Relaxed structures from a DFT study of the aqueous equilibrium [Ru(C2O4)(H2O)4]⁺ ⇌ [Ru(C2O4)(OH)(H2O)3] + H⁺; ligand, in any protonation state: oxalate

They can include metastable forms and fragments. Learned potentials proposed many of the starting structures.

A dissolved species (2 C, 8 H, 8 O and 1 Ru atoms, charge +1, doublet), relaxed in B3LYP-D4 in a continuum of water:
19
pbc="F F F"
Ru 0.038 0.293 0.108
O -1.331 -0.254 -1.261
C -1.117 -1.412 -1.805
O -1.831 -1.926 -2.655
C 0.159 -2.14 -1.286
O 0.829 -1.478 -0.388
O 0.475 -3.241 -1.711
O -1.094 -0.596 1.556
O 1.547 0.803 1.492
O -0.84 2.155 0.541
O 1.124 1.203 -1.363
H -0.842 -0.433 2.483
H -1.264 -1.551 1.461
H 1.98 0.043 1.918
H 1.287 1.404 2.213
H -1.812 2.176 0.48
H -0.613 2.563 1.396
H 1.881 1.748 -1.08
H 1.425 0.642 -2.101

A dissolved species (2 C, 8 H, 8 O and 1 Ru atoms, charge +1, doublet), relaxed in B3LYP-D4 in a continuum of water:
19
pbc="F F F"
Ru 0.003 0.099 0.3
O 1.594 0.241 -0.926
C 1.519 -0.491 -1.995
O 2.383 -0.558 -2.858
C 0.201 -1.313 -2.118
O -0.617 -1.17 -1.116
O -0.012 -2.026 -3.088
O 0.897 -1.446 1.293
O -0.84 1.675 -0.687
O -1.686 -0.134 1.543
O 0.755 1.41 1.762
H -2.462 -0.525 1.105
H 1.182 2.214 1.417
H 0.469 -1.744 2.116
H -1.654 2.056 -0.312
H -0.975 1.577 -1.647
H 0.132 1.705 2.449
H -2.005 0.671 1.989
H 1.116 -2.24 0.772

A dissolved species (2 C, 8 H, 8 O and 1 Ru atoms, charge +1, doublet), relaxed in B3LYP-D4 in a continuum of water:
19
pbc="F F F"
Ru 0.219 -0.198 0.109
O -0.768 -0.387 -1.635
C -1.832 0.349 -1.734
O -2.566 0.384 -2.712
C -2.129 1.223 -0.479
O -1.264 1.093 0.485
O -3.103 1.959 -0.439
O 1.336 1.3 -0.712
O 1.164 0.031 1.981
O -0.896 -1.727 0.88
O 1.717 -1.602 -0.351
H 0.854 2.088 -1.023
H 2.108 1.609 -0.204
H 1.048 0.907 2.39
H 2.119 -0.156 2.01
H -1.863 -1.603 0.896
H -0.63 -2.078 1.748
H 1.908 -1.701 -1.3
H 2.578 -1.49 0.089

A dissolved species (2 C, 10 H, 9 O and 1 Ru atoms, charge +1, doublet), relaxed in B3LYP-D4 in a continuum of water:
22
pbc="F F F"
Ru 0.257 -0.6 -0.014
O -0.081 1.299 0.465
C -1.08 2.033 0.089
O -2.007 1.658 -0.639
C -1.053 3.509 0.64
O -0.179 3.771 1.495
O -1.921 4.272 0.161
O 1.994 -0.432 1.16
O 0.712 -2.573 -0.419
O 1.335 0.014 -1.626
O -0.838 -1.193 1.597
O -1.458 -0.803 -1.178
H 2.301 -0.108 -1.596
H -1.27 -0.986 -2.115
H 2.109 0.463 1.528
H -0.355 -1.591 2.344
H 1.645 -2.846 -0.373
H 0.332 -2.967 -1.225
H 1.027 -0.26 -2.51
H 2.018 -1.033 1.925
H -1.623 -1.743 1.423
H -1.863 0.117 -1.134

A dissolved species (2 C, 10 H, 9 O and 1 Ru atoms, charge +1, doublet), relaxed in B3LYP-D4 in a continuum of water:
22
pbc="F F F"
Ru 0.26 -0.597 0.035
O -0.126 1.315 0.413
C -1.11 2.018 -0.05
O -2 1.594 -0.795
C -1.112 3.525 0.409
O -0.245 3.857 1.249
O -1.991 4.241 -0.119
O 1.977 -0.321 1.217
O 0.774 -2.576 -0.266
O 1.344 -0.033 -1.592
O -0.842 -1.137 1.658
O -1.431 -0.901 -1.142
H 2.31 -0.156 -1.557
H -1.226 -1.161 -2.057
H 2.038 0.585 1.572
H -0.367 -1.494 2.43
H 1.712 -2.821 -0.183
H 0.426 -3.02 -1.06
H 1.037 -0.327 -2.469
H 2.03 -0.909 1.991
H -1.621 -1.702 1.5
H -1.839 0.017 -1.181

A dissolved species (2 C, 10 H, 9 O and 1 Ru atoms, charge +1, doublet), relaxed in B3LYP-D4 in a continuum of water:
22
pbc="F F F"
Ru -0.089 0.568 -0.303
O -0.144 -0.812 1.126
C -0.086 -2.097 0.975
O 0.012 -2.683 -0.109
C -0.152 -2.919 2.318
O -0.099 -4.162 2.185
O -0.25 -2.258 3.376
O -0.301 1.97 1.251
O -0.065 2.102 -1.688
O 0.018 -0.8 -1.869
O 1.939 0.625 -0.159
O -2.119 0.481 -0.437
H 0.34 1.921 -2.554
H -2.497 0.125 -1.261
H 2.454 0.289 -0.915
H 0.833 -0.718 -2.395
H 0.287 2.742 1.173
H 0.244 2.979 -1.399
H 2.352 1.456 0.137
H -2.619 1.282 -0.197
H -0.122 1.591 2.131
H 0.065 -1.682 -1.387

A dissolved species (2 C, 10 H, 9 O and 1 Ru atoms, charge +1, doublet), relaxed in B3LYP-D4 in a continuum of water:
22
pbc="F F F"
Ru -0.547 0.605 -0.41
O 2.83 -3.157 1.447
C 2.678 -2.179 0.571
O 3.549 -1.846 -0.199
C 1.279 -1.504 0.63
O 1.115 -0.559 -0.204
O 0.478 -1.94 1.468
O -1.308 -0.551 -1.735
O 0.333 1.927 1.009
O 0.516 1.598 -1.944
O -1.572 -0.33 1.159
O -2.114 1.967 -0.585
H -1.752 -1.314 -1.327
H -0.971 -1.069 1.45
H 0.571 1.072 -2.761
H -0.075 1.954 1.891
H -3 1.614 -0.387
H 0.465 2.85 0.734
H 0.117 2.445 -2.211
H -2.186 2.417 -1.446
H -2.408 -0.745 0.883
H 2.003 -3.255 1.966

A dissolved species (2 C, 8 H, 8 O and 1 Ru atoms, charge +1, doublet), relaxed in B3LYP-D4 in a continuum of water:
19
pbc="F F F"
Ru -0.286 -0.113 0.05
O 1.189 0.373 -1.216
C 1.981 1.314 -0.792
O 2.942 1.742 -1.414
C 1.613 1.883 0.61
O 0.576 1.327 1.159
O 2.272 2.779 1.118
O -1.83 -0.524 1.423
O -1.147 -1.581 -1.193
O -1.496 1.287 -0.815
O 0.914 -1.49 0.959
H -1.601 -2.316 -0.745
H -1.061 1.985 -1.34
H 1.876 -1.379 0.853
H -1.577 -0.449 2.36
H 0.707 -2.43 0.81
H -2.286 -1.379 1.332
H -2.254 0.959 -1.332
H -0.533 -1.99 -1.828

A dissolved species (2 C, 10 H, 9 O and 1 Ru atoms, charge +1, doublet), relaxed in B3LYP-D4 in a continuum of water:
22
pbc="F F F"
Ru 0.297 0.709 0.372
O -0.114 -1.053 -0.552
C -1.112 -1.288 -1.321
O -2.013 -0.52 -1.659
C -1.122 -2.746 -1.86
O -1.978 -3.151 -2.612
O -0.127 -3.506 -1.433
O 0.728 2.4 1.519
O -1.395 1.709 -0.364
O -0.899 0.011 1.99
O 1.962 -0.297 1.183
O 1.301 1.374 -1.118
H 0.447 -2.98 -0.837
H 1.672 2.609 1.625
H 0.296 3.223 1.23
H -1.158 2.466 -0.928
H -1.828 1.043 -0.962
H -0.434 -0.434 2.719
H -1.506 0.652 2.398
H 2.817 0.109 0.955
H 2.027 -1.221 0.882
H 2.137 0.89 -1.226

A dissolved species (2 C, 8 H, 8 O and 1 Ru atoms, charge +1, doublet), relaxed in B3LYP-D4 in a continuum of water:
19
pbc="F F F"
Ru -0.246 -0.17 0.081
O 1.224 0.318 -1.187
C 1.989 1.291 -0.788
O 2.944 1.722 -1.416
C 1.592 1.896 0.592
O 0.568 1.328 1.151
O 2.222 2.828 1.073
O -1.754 -0.652 1.467
O -1.07 -1.709 -1.104
O -1.492 1.164 -0.832
O 0.982 -1.485 1.048
H -0.501 -2.015 -1.832
H -1.076 1.872 -1.357
H 1.943 -1.345 0.964
H -2.606 -0.939 1.091
H 0.81 -2.435 0.921
H -1.963 0.045 2.113
H -2.22 0.794 -1.363
H -1.346 -2.509 -0.623

A dissolved species (2 C, 10 H, 9 O and 1 Ru atoms, charge +1, doublet), relaxed in B3LYP-D4 in a continuum of water:
22
pbc="F F F"
Ru -0.668 0.369 0.466
O 1.07 -0.201 -0.473
C 1.707 -1.289 -0.284
O 1.417 -2.226 0.469
C 2.999 -1.392 -1.141
O 3.726 -2.358 -1.107
O 3.24 -0.342 -1.91
O -0.903 -1.46 1.377
O -1.788 -0.439 -1.153
O -2.445 1.021 1.424
O 0.292 1.091 1.959
O -0.505 2.152 -0.579
H -2.302 1.783 2.012
H -1.093 -1.428 2.33
H -1.306 -0.567 -1.988
H -1.334 2.639 -0.729
H 1.243 0.906 1.877
H -2.632 -0.014 -1.38
H -3.151 1.293 0.813
H -0.045 -1.953 1.234
H 2.526 0.318 -1.78
H -0.049 2.099 -1.437

A dissolved species (2 C, 10 H, 9 O and 1 Ru atoms, charge +1, doublet), relaxed in B3LYP-D4 in a continuum of water:
22
pbc="F F F"
Ru -0.587 0.638 -0.39
O 2.807 -3.181 1.297
C 2.66 -2.147 0.486
O 3.533 -1.768 -0.259
C 1.264 -1.471 0.588
O 1.092 -0.499 -0.213
O 0.472 -1.933 1.42
O -1.354 -0.532 -1.7
O 0.305 1.969 1.013
O 0.382 1.655 -1.968
O -1.581 -0.297 1.205
O -2.169 1.986 -0.531
H -1.883 -1.235 -1.287
H -0.983 -1.049 1.465
H 1.351 1.562 -1.944
H -0.144 2.053 1.872
H -3.047 1.64 -0.292
H 0.488 2.873 0.707
H 0.115 1.311 -2.84
H -2.271 2.427 -1.393
H -2.433 -0.694 0.954
H 1.981 -3.308 1.81

A dissolved species (2 C, 10 H, 9 O and 1 Ru atoms, charge +1, doublet), relaxed in B3LYP-D4 in a continuum of water:
22
pbc="F F F"
Ru -0.541 0.61 -0.404
O 2.822 -3.185 1.41
C 2.679 -2.186 0.556
O 3.556 -1.839 -0.2
C 1.283 -1.506 0.624
O 1.125 -0.548 -0.196
O 0.479 -1.953 1.454
O -1.296 -0.549 -1.729
O 0.328 1.935 1.02
O 0.515 1.602 -1.943
O -1.564 -0.331 1.164
O -2.11 1.97 -0.582
H -1.739 -1.314 -1.322
H -0.966 -1.075 1.446
H 0.53 1.09 -2.771
H -0.08 1.947 1.902
H -2.994 1.624 -0.366
H 0.437 2.864 0.753
H 0.139 2.467 -2.182
H -2.19 2.407 -1.448
H -2.405 -0.737 0.89
H 1.992 -3.292 1.922

A dissolved species with 12 outer waters (2 C, 32 H, 20 O and 1 Ru atoms, charge +1, doublet), relaxed in B3LYP-D4 in a continuum of water:
55
pbc="F F F"
Ru -0.482 -0.496 0.576
O -1.816 -0.091 -0.95
C -2.756 0.72 -0.61
O -3.652 1.121 -1.352
C -2.7 1.186 0.877
O -1.814 0.584 1.604
O -3.448 2.062 1.3
O 0.473 1.208 0.077
O 0.729 -0.789 2.291
O -1.517 -2.201 1.002
O 0.878 -1.614 -0.493
H 0.579 1.419 -0.894
H 1.261 1.555 0.61
H 0.736 0.035 2.855
H 1.665 -0.994 2.032
H -1.682 -2.799 0.207
H -1.141 -2.737 1.754
H 0.99 -1.402 -1.468
H 1.771 -1.64 -0.066
O -3.127 0.564 -4.048
H -2.638 -0.282 -3.997
H -3.408 0.718 -3.117
O 3.028 -1.51 1.123
H 3.495 -2.312 1.403
H 3.7 -0.784 1.109
O 0.794 1.667 -2.521
H 0.028 2.03 -3.052
H 1.55 2.24 -2.72
O -1.633 -1.756 -3.076
H -0.681 -1.63 -3.276
H -1.775 -1.122 -2.334
O -1.234 2.543 -4.026
H -1.691 3.312 -3.653
H -1.926 1.833 -4.077
O 0.691 1.504 3.665
H -0.14 2.04 3.588
H 0.913 1.487 4.608
O 2.363 2.187 1.553
H 1.941 1.993 2.42
H 3.191 1.659 1.517
O -0.348 -3.202 3.172
H 0.28 -3.931 3.048
H 0.192 -2.384 3.104
O 1.059 -0.974 -3.04
H 1.869 -1.201 -3.522
H 1.039 0.015 -2.969
O 4.685 0.651 1.208
H 5.184 0.893 0.411
H 5.34 0.646 1.925
O -1.947 -3.686 -1.128
H -1.284 -4.388 -1.209
H -1.794 -3.092 -1.905
O -1.547 3.089 3.4
H -2.26 2.742 2.827
H -1.985 3.314 4.236

A dissolved species (2 C, 7 H, 8 O and 1 Ru atoms, doublet), relaxed in B3LYP-D4 in a continuum of water:
18
pbc="F F F"
Ru 0.113 0.346 -0.076
O -0.646 -0.46 1.625
C -1.369 -1.516 1.448
O -1.918 -2.147 2.347
C -1.507 -1.968 -0.037
O -0.876 -1.226 -0.888
O -2.167 -2.961 -0.33
O -1.405 1.511 -0.287
O 0.941 1.054 -1.907
O 1.835 -0.89 0.159
O 1.201 1.889 0.904
H -2.23 1.057 -0.042
H 1.68 -1.849 0.117
H 1.505 2.621 0.34
H 1.197 1.993 -1.913
H 2.59 -0.707 -0.425
H 0.71 2.309 1.632
H 0.346 0.945 -2.669

A dissolved species (2 C, 7 H, 8 O and 1 Ru atoms, doublet), relaxed in B3LYP-D4 in a continuum of water:
18
pbc="F F F"
Ru 0.118 -0.15 0.223
O 1.021 1.362 -0.792
C 0.212 2.243 -1.279
O 0.555 3.233 -1.921
C -1.297 1.966 -1.002
O -1.536 0.888 -0.329
O -2.16 2.735 -1.418
O -0.003 -1.23 -1.611
O -0.919 -1.738 1.183
O 0.238 0.877 1.852
O 1.907 -1.212 0.641
H 0.435 0.294 2.604
H -0.535 -0.819 -2.315
H 1.827 -1.971 1.243
H -0.43 -2.188 1.894
H -0.292 -2.156 -1.553
H 2.625 -0.663 1.002
H -1.767 -1.471 1.578

A dissolved species (2 C, 7 H, 8 O and 1 Ru atoms, doublet), relaxed in B3LYP-D4 in a continuum of water:
18
pbc="F F F"
Ru 0.015 0.33 -0.058
O -0.625 -0.602 1.622
C -1.398 -1.619 1.418
O -1.888 -2.312 2.306
C -1.68 -1.934 -0.082
O -1.097 -1.143 -0.919
O -2.401 -2.88 -0.394
O -1.534 1.479 -0.043
O 0.748 1.18 -1.856
O 1.693 -0.987 -0.059
O 1.172 1.845 0.897
H -1.268 2.405 -0.162
H 1.498 -1.917 -0.266
H 1.052 1.883 1.861
H 0.999 2.118 -1.791
H 2.445 -0.732 -0.62
H 2.131 1.764 0.757
H 0.136 1.122 -2.61

A dissolved species (2 C, 7 H, 8 O and 1 Ru atoms, doublet), relaxed in B3LYP-D4 in a continuum of water:
18
pbc="F F F"
Ru 0.126 0.311 -0.159
O -1.755 -0.376 0.177
C -1.859 -1.21 1.158
O -2.907 -1.741 1.519
C -0.519 -1.526 1.888
O 0.514 -0.912 1.408
O -0.491 -2.304 2.836
O 0.432 -1.331 -1.487
O 2.154 0.876 -0.486
O -0.138 1.831 0.991
O -0.372 1.484 -1.864
H 0.215 2.242 -2.028
H -0.669 1.592 1.77
H 0.376 -2.215 -1.085
H 2.619 1.143 0.326
H -1.271 1.855 -1.829
H 1.248 -1.321 -2.015
H 2.296 1.603 -1.117

A dissolved species (2 C, 7 H, 8 O and 1 Ru atoms, doublet), relaxed in B3LYP-D4 in a continuum of water:
18
pbc="F F F"
Ru 0.036 -0.22 -0.198
O -1.357 -0.125 1.279
C -0.997 0.554 2.317
O -1.691 0.73 3.316
C 0.431 1.175 2.228
O 1.06 0.929 1.126
O 0.879 1.845 3.154
O -0.805 1.561 -1.018
O -1.164 -1.332 -1.549
O 1.518 -0.175 -1.719
O 0.775 -1.816 0.595
H -0.745 2.353 -0.457
H -0.488 1.822 -1.899
H -1.747 -1.98 -1.117
H -0.689 -1.826 -2.24
H 2.428 -0.132 -1.378
H 1.508 -0.924 -2.34
H 1.048 -2.44 -0.098

A dissolved species with 12 outer waters (2 C, 31 H, 20 O and 1 Ru atoms, doublet), relaxed in B3LYP-D4 in a continuum of water:
54
pbc="F F F"
Ru 0.04 -0.02 1.096
O -0.474 -1.146 2.699
C -1.348 -2.07 2.468
O -1.798 -2.836 3.315
C -1.812 -2.173 0.986
O -1.178 -1.413 0.166
O -2.722 -2.943 0.667
O -1.571 1.07 1.288
O 0.641 1.069 -0.575
O 1.742 -1.226 0.79
O 1.237 1.288 2.245
H -1.364 1.959 1.62
H 1.753 -1.787 -0.044
H 0.892 2.224 2.251
H 0.517 2.054 -0.506
H 2.559 -0.662 0.8
H 2.159 1.296 1.892
H 0.182 0.815 -1.424
O -2.863 1.064 -1.096
H -2.412 1.047 -0.208
H -2.15 0.854 -1.737
O 3.638 0.64 1.138
H 4.386 0.414 1.749
H 4.031 1.101 0.382
O 5.563 -0.073 2.915
H 6.136 0.655 3.204
H 6.175 -0.745 2.574
O 1.782 -2.759 -1.37
H 0.935 -2.657 -1.864
H 2.474 -2.482 -1.99
O 0.097 3.704 -0.539
H 0.65 4.297 -1.069
H -0.831 3.793 -0.892
O -2.481 3.786 -1.328
H -2.636 4.054 -2.247
H -2.72 2.825 -1.295
O -0.707 0.438 -2.778
H -0.665 -0.555 -2.821
H -0.429 0.777 -3.642
O -0.701 -2.2 -2.385
H -1.507 -2.555 -2.834
H -0.994 -1.975 -1.47
O 0.026 3.648 2.159
H 0.078 3.85 1.192
H 0.366 4.43 2.619
O -4.167 -1.453 -1.318
H -3.723 -2.011 -0.646
H -3.738 -0.571 -1.226
O 2.119 -3.147 2.843
H 2.916 -3.616 2.556
H 1.968 -2.474 2.145
O -3.152 -2.871 -3.435
H -3.591 -2.311 -2.745
H -3.326 -2.421 -4.276
